Relaxed structures: amorphous Hf90Al10 oxynitride with 33% N

A learned potential made each cell by melting and quenching, and DFT then relaxed it at 0 K.

A cell of the glass, with its volume free (Al4Hf33N20O42), relaxed in r2SCAN+rVV10:
99
Lattice="10.6485 0 0 0 10.6485 0 0 0 10.6485" pbc="T T T"
Hf 4.765 4.822 0.004
Hf 1.724 4.197 0.297
Hf 8.049 10.385 0.312
Hf 9.315 5.456 0.365
O 10.148 10 0.516
Hf 4.626 1.606 0.9
Hf 3.054 9.269 1.059
N 6.807 1.096 1.32
O 9.308 1.777 1.258
Hf 0.501 1.016 1.426
N 8.04 4.153 1.397
O 0.036 4.292 1.496
N 5.779 6.282 1.497
N 5.065 3.506 1.736
N 9.919 6.907 1.684
N 7.162 8.835 1.765
O 2.629 2.141 2.02
O 2.34 4.951 2.179
O 4.35 0.11 2.327
O 1.719 10.28 2.449
Hf 6.42 4.689 2.626
O 3.669 8.158 2.724
Hf 9.362 3.215 2.84
Hf 5.677 7.821 2.888
Hf 8.848 8.08 2.922
Hf 0.66 5.919 3.012
Hf 7.107 0.267 3.2
Al 2.914 0.761 3.195
O 0.253 1.74 3.31
Hf 3.439 3.639 3.37
O 9.071 10.041 3.352
O 7.311 6.951 3.974
O 8.496 1.703 4.054
N 10.362 4.58 4.077
O 5.042 4.654 4.149
O 7.74 4.07 4.178
O 6.019 9.472 4.329
O 9.871 7.23 4.45
Al 3.261 8.065 4.439
O 1.853 7.025 4.507
O 6.158 1.436 4.554
N 3.509 1.804 4.591
Hf 10.122 0.558 4.875
O 4.783 7.236 4.913
N 2.56 4.444 5.117
Hf 8.882 5.458 5.164
O 3.255 9.654 5.229
O 0.337 9.478 5.544
Hf 4.837 0.38 5.663
Hf 7.556 2.507 5.782
O 1.154 1.106 5.878
Al 1.816 5.929 5.922
Hf 6.606 7.933 5.898
O 8.232 9.257 5.98
Hf 4.587 5.159 6.059
Hf 2.418 2.679 6.225
O 6.059 3.704 6.514
Hf 9.95 8.066 6.537
N 9.045 1.172 6.621
O 0.162 6.014 6.592
O 8.319 6.838 6.6
O 8.834 4.045 6.658
Hf 1.919 10.005 6.866
O 6.063 6.246 6.95
O 6.368 1.254 7.076
O 3.076 6.379 7.093
O 5.812 9.463 7.061
N 3.589 1.062 7.436
O 3.746 3.808 7.374
O 1.025 8.258 7.712
Hf 7.732 10.327 7.734
N 0.963 3.134 7.821
Hf 10.344 4.615 8.036
O 3.382 9.052 8.045
Hf 5.22 2.682 8.149
Hf 10.046 1.69 8.334
O 9.282 8.954 8.325
Al 6.681 5.595 8.54
N 0.87 0.218 8.568
Hf 3.322 7.247 9.045
Hf 4.821 10.061 9.079
Hf 2.421 1.626 9.233
N 5.22 6.418 9.313
N 8.413 1.004 9.364
O 9.19 3.566 9.394
N 6.337 3.941 9.389
Hf 0.301 9.152 9.454
N 6.882 9.439 9.521
O 5.579 1.314 9.682
O 7.953 6.32 9.658
O 0.369 5.41 9.792
N 3.544 3.132 10.111
O 2.926 5.709 10.34
O 1.836 8.248 10.426
N 3.234 0.274 10.465
O 0.907 2.263 10.504
Hf 7.657 2.667 10.533
Hf 6.378 7.669 10.533
N 4.52 8.566 10.498

A cell of the glass, with its volume free (Al3Hf34N21O41), relaxed in r2SCAN+rVV10:
99
Lattice="10.7873 0 0 0 10.7873 0 0 0 10.7873" pbc="T T T"
N 3.75 1.059 0.282
N 0.708 2.187 0.312
O 8.204 7.883 0.316
Hf 3.751 6.022 0.408
Hf 4.341 9.857 0.44
N 1.101 9.927 0.501
O 10.386 4.656 0.682
O 8.882 2.065 0.807
N 3.27 8.012 0.868
O 7.791 5.147 1.006
Hf 4.554 2.886 1.219
Hf 10.096 8.804 1.302
Hf 1.849 0.838 1.381
O 1.92 5.312 1.455
O 6.51 3.097 1.651
Hf 6.953 8.651 1.753
N 4.551 4.929 2.072
O 5.471 9.9 2.127
Hf 10.195 2.702 2.228
Al 0.28 5.546 2.286
N 9.899 6.889 2.275
O 2.857 2.693 2.423
O 3.072 10.363 2.516
Hf 2.363 8.434 2.644
Hf 6.698 4.88 2.706
N 8.583 9.25 2.792
N 0.453 1.137 3.012
N 6.58 7.064 2.987
O 0.525 9.072 2.985
Hf 2.859 4.704 3.31
O 5.494 1.399 3.54
N 0.423 4.094 3.494
O 8.748 2.721 3.618
O 1.919 6.603 3.636
O 8.347 5.247 3.939
Hf 8.685 7.297 3.909
Hf 4.505 10.601 4.022
O 3.759 8.446 4.095
Hf 10.162 10.183 4.2
O 6.108 3.803 4.486
Hf 7.138 1.939 4.647
Hf 1.553 1.974 4.593
Hf 5.495 7.428 4.745
O 4.127 5.808 4.797
O 5.949 9.397 4.844
O 8.554 0.372 5.001
O 3.019 3.453 4.957
O 2.974 0.543 5.189
Hf 9.537 4.111 5.17
N 9.469 8.648 5.47
Hf 2.578 7.212 5.603
O 7.271 7.287 5.603
N 0.392 0.498 5.66
O 1.513 8.856 5.813
Hf 4.705 4.097 5.912
O 6.368 0.727 6.132
O 0.401 3.018 6.144
Hf 7.532 9.58 6.152
N 8.275 2.818 6.299
O 9.392 5.836 6.3
O 4.213 7.712 6.718
Hf 9.583 1.243 6.791
N 1.263 6.341 6.808
Hf 10.596 7.739 7.009
Hf 1.685 10.573 7.002
O 6.054 5.292 7.071
O 5.18 2.789 7.387
Hf 7.798 6.324 7.469
O 3.558 4.786 7.568
O 2.662 1.63 7.71
Al 1.153 2.584 7.732
N 6.795 8.319 7.792
N 8.339 10.648 7.823
Hf 6.859 1.614 7.953
Al 2.051 5.459 8.121
O 0.864 9.08 8.249
N 0.255 1.084 8.273
N 9.212 7.441 8.608
Hf 4.972 8.105 8.569
O 5.456 0.365 8.708
O 1.089 4.046 8.681
Hf 5.214 4.599 8.837
Hf 4.132 1.722 9.138
O 8.555 2.219 9.092
O 7.93 5.064 9.246
Hf 8.021 9.07 9.268
O 3.468 9.337 9.267
O 2.202 6.303 9.67
N 5.111 6.421 9.717
N 5.929 2.82 9.785
Hf 1.687 8.428 10.009
Hf 9.982 1.081 10.052
N 3.574 3.888 10.332
O 6.084 9.123 10.444
Hf 9.167 6.211 10.613
Hf 7.66 3.382 10.668
Hf 1.446 3.991 10.67
O 0.067 7.448 10.708
O 9.175 10.155 10.659

A cell of the glass, with its volume free (Al4Hf33N20O42), relaxed in r2SCAN+rVV10:
99
Lattice="10.6801 0 0 0 10.6801 0 0 0 10.6801" pbc="T T T"
Hf 5.484 6.828 0.164
Al 10.244 1.276 0.297
Hf 10.357 8.683 0.373
O 0.555 10.539 0.408
O 0.62 2.674 0.464
O 6.932 3.207 0.596
N 5.903 0.446 0.737
O 3.9 8.202 0.679
N 9.352 6.704 0.811
O 3.291 0.071 0.851
Hf 8.375 4.686 0.967
Al 3.197 4.228 1.102
N 1.284 7.743 1.068
N 8.55 9.53 1.317
O 6.834 5.861 1.446
N 4.219 5.72 1.474
N 1.455 4.837 1.64
O 6.016 8.241 1.667
O 4.205 2.994 1.831
O 9.581 1.551 1.871
Hf 5.966 2.076 2.07
Hf 7.892 7.667 2.061
Hf 4.766 9.762 2.09
Hf 1.743 10.541 2.138
Hf 2.851 7.18 2.267
Hf 0.013 6.206 2.401
Hf 0.317 3.017 2.535
N 9.411 4.536 2.697
O 0.041 9.665 2.887
N 2.926 9.145 3.112
Hf 5.372 5.296 3.19
Hf 9.034 0.236 3.335
O 4.613 0.834 3.273
N 1.62 1.529 3.282
O 6.687 3.703 3.323
O 7.145 0.978 3.35
O 9.347 7.562 3.536
O 6.814 6.601 3.866
N 1.324 6.921 3.864
O 3.932 6.617 4.02
O 5.377 9.117 4.023
O 9.47 2.269 4.143
O 3.858 4.142 4.213
Hf 3.344 2.204 4.323
O 1.063 3.813 4.426
Hf 8.349 4.002 4.617
Hf 0.261 8.62 4.636
Hf 6.093 0.112 4.932
Hf 2.243 5.365 4.903
N 7.932 9.612 4.865
Hf 3.676 8.483 4.993
O 10.308 0.064 5.112
Hf 7.937 7.534 5.275
O 5.136 1.917 5.377
O 9.046 5.743 5.355
Hf 0.267 2.044 5.611
O 6.716 4.388 6.062
N 1.777 8.891 6.128
N 2.313 1.85 6.181
N 4.4 10.039 6.298
N 9.717 8.238 6.447
N 9.548 3.449 6.451
N 1.204 5.713 6.544
O 4.227 7.184 6.53
O 7.255 0.923 6.565
Al 10.132 5.163 6.653
Hf 8.909 10.327 6.673
Hf 5.971 2.756 6.933
N 6.849 7.416 7.122
Hf 2.574 10.589 7.116
N 4.312 4.082 7.226
O 10.246 1.078 7.398
Hf 5.349 5.759 7.487
Hf 0.77 7.472 7.458
Hf 5.028 8.765 7.838
O 9.739 6.134 8.125
Hf 2.781 3.099 8.168
Hf 9.417 2.722 8.395
O 7.432 3.065 8.418
Hf 8.34 7.568 8.446
O 0.761 3.479 8.455
O 8.585 9.56 8.591
O 2.714 1.23 8.781
N 3.313 9.475 8.776
O 5.916 10.194 8.947
O 5.039 2.324 9.064
O 4.445 7.071 9.052
O 1.678 6.271 9.196
O 0.519 8.553 9.211
O 6.092 5.208 9.447
Al 6.274 3.455 9.684
Hf 4.321 0.488 9.852
O 8.883 1.169 9.878
Hf 2.516 7.946 9.908
O 9.455 4.129 10.03
O 7.123 7.939 10.033
O 2.817 3.945 10.066
Hf 0.821 4.637 10.141
Hf 7.509 10.281 10.34

A cell of the glass, with its volume free (Al4Hf35N22O43), relaxed in r2SCAN+rVV10:
104
Lattice="10.9519 0 0 0 10.9519 0 0 0 10.9519" pbc="T T T"
Hf 4.006 0.779 0.193
O 1.534 4.061 0.195
O 1.068 6.873 0.225
O 7.578 0.531 0.29
O 0.046 9.735 0.274
Hf 7.152 9.523 0.494
O 2.601 10.02 0.505
Hf 5.672 6.64 0.661
O 4.075 2.675 0.868
N 10.381 2.354 0.964
O 9.529 6.152 0.985
O 8.797 8.672 1.3
O 5.293 4.868 1.502
Hf 8.34 2.073 1.607
O 8.133 4.127 1.623
Hf 3.951 9.016 1.73
O 5.95 8.286 1.835
Hf 1.061 10.267 1.939
O 2.044 1.401 1.972
O 5.019 10.831 1.983
Hf 1.357 6.429 2.149
Hf 1.039 3.188 2.154
O 6.358 2.342 2.391
Hf 4.462 3.365 2.681
O 7.975 0.33 2.829
N 2.685 4.627 2.8
N 0.494 8.262 2.768
Al 9.573 8.307 2.812
N 3.182 7.418 2.861
Hf 9.017 5.112 3.056
N 0.075 4.993 3.18
N 2.704 10.024 3.214
O 0.275 0.297 3.506
Hf 6.031 0.662 3.488
O 8.888 6.972 3.728
O 9.18 2.436 3.764
Hf 2.359 1.024 4.099
N 4.296 1.763 4.11
Hf 3.709 5.905 4.102
O 1.341 2.797 4.225
O 9.257 9.327 4.236
Hf 9.462 0.354 4.269
O 5.133 4.392 4.277
Hf 2.002 8.482 4.437
O 8.059 4.588 4.775
O 6.318 10.128 4.992
Hf 0.836 4.763 5.09
N 2.115 6.373 5.308
O 6.903 1.851 5.426
O 3.718 8.933 5.585
Hf 5.082 2.91 5.73
O 4.835 6.552 5.704
Hf 9.435 7.771 5.656
Hf 8.797 2.882 5.796
Hf 5.778 8.326 5.899
O 0.537 8.619 5.862
N 2.008 0.536 6.092
N 9.622 0.898 6.246
O 10.736 3.404 6.24
Al 7.437 5.31 6.291
N 7.524 7.117 6.335
N 10.54 6.151 6.418
O 3.519 3.784 6.697
Hf 6.524 0.301 6.876
O 6.04 4.386 6.858
Hf 3.572 10.451 6.897
Hf 0.557 1.625 6.967
N 4.737 1.291 7.109
O 8.801 9.062 7.118
O 8.572 4.335 7.269
Hf 1.139 7.341 7.397
Hf 4.429 5.532 7.486
N 5.668 9.451 7.573
Al 10.046 5.203 8.031
O 1.53 2.91 8.24
O 5.678 6.911 8.241
N 7.768 0.797 8.343
O 3.041 6.873 8.293
Hf 9.386 10.561 8.278
Hf 3.52 2.518 8.489
Hf 7.657 7.74 8.454
O 0.848 5.687 8.65
N 2.986 9.64 8.584
N 0.073 0.743 8.841
N 0.239 8.603 8.827
N 9.069 6.474 9.213
Hf 4.534 8.432 9.25
N 4.016 4.395 9.34
O 10.032 3.888 9.385
Hf 1.312 10.166 9.632
O 8.559 9.264 9.743
Al 7.008 1.421 9.81
N 5.207 1.785 9.771
O 2.447 1.337 9.98
Hf 2.357 5.706 10.011
Hf 0.426 2.577 10.084
O 6.555 7.968 10.249
O 6.709 5.361 10.374
O 7.533 2.945 10.546
Hf 8.656 4.833 10.63
Hf 10.14 7.86 10.581
Hf 5.482 3.687 10.676
O 5.087 9.919 10.657
N 3.885 7.19 10.916

A cell of the glass, with its volume free (Al4Hf33N20O42), relaxed in r2SCAN+rVV10:
99
Lattice="10.6901 0 0 0 10.6901 0 0 0 10.6901" pbc="T T T"
Hf 7.257 4.171 0.282
N 0.39 2.092 0.388
O 1.304 6.767 0.55
Hf 9.996 6.023 0.554
O 3.222 4.883 0.831
Hf 4.764 9.353 0.794
O 2.984 2.116 0.962
N 5.78 5.538 1.002
Hf 9.422 0.878 1.232
O 5.757 2.953 1.248
O 5.298 0.533 1.333
O 7.541 7.845 1.455
Hf 1.12 8.557 1.504
O 8.041 2.427 1.592
O 8.582 4.924 1.639
Al 2.05 5.744 1.825
O 0.519 4.754 1.942
O 2.897 9.513 1.924
Hf 1.378 2.865 2.094
N 10.485 10.047 2.224
Hf 4.509 4.211 2.33
O 7.818 10.597 2.269
O 10.155 7.34 2.43
O 5.128 8.284 2.511
Hf 6.482 1.489 2.652
Hf 6.386 6.609 2.682
O 10.306 2.104 2.932
Hf 8.729 8.828 2.868
N 2.155 7.046 3.144
O 2.607 4.298 3.233
Hf 8.779 3.697 3.27
O 4.69 5.795 3.536
O 2.021 1.518 3.58
N 5.014 2.691 3.761
Hf 3.552 8.71 3.774
Hf 0.512 0.216 3.964
N 7.165 4.892 3.964
O 7.557 7.606 3.982
Hf 0.375 6.475 4.128
O 4.359 10.503 4.338
N 7.726 2.159 4.447
N 9.954 4.768 4.592
O 1.633 9.357 4.638
O 9.117 10.125 4.623
Hf 3.661 1.573 4.898
Hf 3.291 5.546 5.046
O 9.736 7.648 5.005
Hf 6.265 3.412 5.346
Al 8.767 1.031 5.433
Hf 8.2 6.087 5.373
N 10.607 1.432 5.642
N 3.845 7.627 5.608
Hf 0.467 3.44 5.748
N 2.505 3.548 6.008
N 1.457 6.248 5.982
O 4.84 4.895 6.236
O 7.184 7.59 6.411
Hf 8.946 8.929 6.417
O 2.625 0.462 6.556
N 4.959 2.043 6.552
O 7.508 4.541 6.639
Hf 1.917 8.271 6.55
O 8.226 0.252 6.91
Al 0.876 0.491 6.919
N 0.134 9.5 7.038
Hf 5.325 7.911 7.096
O 9.485 6.423 7.252
O 5.836 9.812 7.431
Hf 3.887 3.584 7.536
N 10.426 3.708 7.554
Hf 4.301 0.364 7.825
O 3.421 8.971 7.934
Hf 1.04 5.641 8.064
Hf 8.712 4.875 8.199
O 8.388 8.837 8.441
O 0.806 1.125 8.546
N 1.243 7.586 8.482
O 2.951 5.183 8.611
O 5.629 6.875 8.767
Hf 7.425 10.674 8.8
O 3.286 2.04 8.895
O 5.919 1.24 9.049
Hf 10.439 9.173 9.188
Hf 10.123 2.46 9.292
O 8.232 3.156 9.418
Al 2.564 8.427 9.44
O 5.196 3.868 9.522
O 10.593 4.837 9.693
N 9.149 0.464 9.885
N 8.069 5.771 9.934
O 3.858 10.65 9.983
Hf 4.47 5.757 10.058
Hf 7.673 7.743 10.108
Hf 1.956 0.919 10.225
O 6.39 9.392 10.187
N 1.42 9.624 10.343
Hf 4.736 1.956 10.489
O 3.795 7.757 10.502
N 9.674 7.974 10.589

A cell of the glass, with its volume free (Al3Hf34N21O41), relaxed in r2SCAN+rVV10:
99
Lattice="10.7431 0 0 0 10.7431 0 0 0 10.7431" pbc="T T T"
Hf 6.9 6.621 0.028
O 3.022 4.591 0.061
Hf 0.808 8.79 0.207
Hf 6.693 3.631 0.358
O 8.481 5.199 0.544
Hf 3.056 0.362 0.685
Hf 8.63 0.784 0.747
O 10.344 7.251 0.739
Hf 3.893 6.514 1.047
N 10.197 2.491 1.313
N 5.71 5.417 1.304
Hf 5.594 9.374 1.327
Hf 1.391 4.005 1.553
N 7.474 7.779 1.723
N 2.333 2.085 1.791
N 1.759 9.866 1.757
N 7.183 10.507 1.937
O 7.489 2.496 1.99
Hf 9.358 6.315 2.223
O 2.6 5.696 2.345
Hf 0.6 0.991 2.529
N 4.469 7.919 2.53
O 9.648 10.632 2.47
N 4.453 0.149 2.578
N 10.694 4.897 2.861
Hf 9.194 3.33 3.052
Hf 6.263 6.696 3.109
Hf 6.529 1.146 3.313
Hf 8.3 9.26 3.309
Hf 3.479 1.828 3.537
Hf 2.9 9.431 3.467
N 7.916 5.215 3.598
O 5.314 2.732 3.749
O 9.636 7.643 3.671
O 2.664 3.722 3.821
Al 3.437 5.29 3.84
N 0.083 2.512 3.972
N 1.969 0.443 4.175
O 5.108 5.405 4.174
O 7.833 2.465 4.57
N 7.203 7.854 4.586
N 7.227 10.553 4.744
Hf 0.956 4.482 4.757
Hf 6.526 4.028 4.886
O 1.754 8.447 4.876
O 2.504 5.905 5.211
O 4.234 9.414 5.3
O 10.194 10.494 5.309
Hf 8.661 6.527 5.352
Hf 0.739 1.469 5.581
O 3.654 1.692 5.629
O 10.004 4.937 5.759
Hf 6.254 9.05 5.943
Hf 3.338 7.554 6.192
Hf 8.406 0.618 6.357
O 5.021 3.935 6.36
O 7.226 5.362 6.361
O 5.379 7.254 6.412
Hf 0.465 9.083 6.406
N 1.522 3.312 6.452
O 9.848 7.69 6.468
O 9.732 2.147 6.572
Hf 3.472 0.005 6.773
Al 3.471 3.045 6.794
O 1.543 0.513 7.244
O 7.698 9.469 7.261
N 2.432 8.915 7.382
O 6.979 1.34 7.524
Hf 10.413 3.825 7.471
Hf 5.459 5.489 7.594
O 5.011 9.897 7.817
O 9.946 10.476 7.782
O 4.049 1.668 8.081
N 3.781 6.734 8.133
O 3.501 4.201 8.245
O 0.645 5.669 8.177
O 9.173 4.561 8.887
Hf 8.851 9.285 8.993
Hf 0.601 0.661 9.086
Hf 5.871 0.693 9.063
O 10.688 2.53 9.096
O 10.642 8.168 9.076
Hf 2.346 5.73 9.151
Hf 3.627 8.648 9.216
O 8.192 7.343 9.342
O 6.254 5.033 9.391
Hf 9.964 6.269 9.626
Hf 3.652 2.913 9.78
O 2.054 9.989 9.794
O 2.184 1.668 10.027
O 7.477 10.494 9.955
O 8.194 2.496 10.286
Al 9.749 3.434 10.367
N 5.369 2.228 10.504
N 2.432 7.378 10.46
O 5.229 7.714 10.489
N 4.62 10.193 10.454
N 10.12 10.403 10.477
O 0.375 4.73 10.674
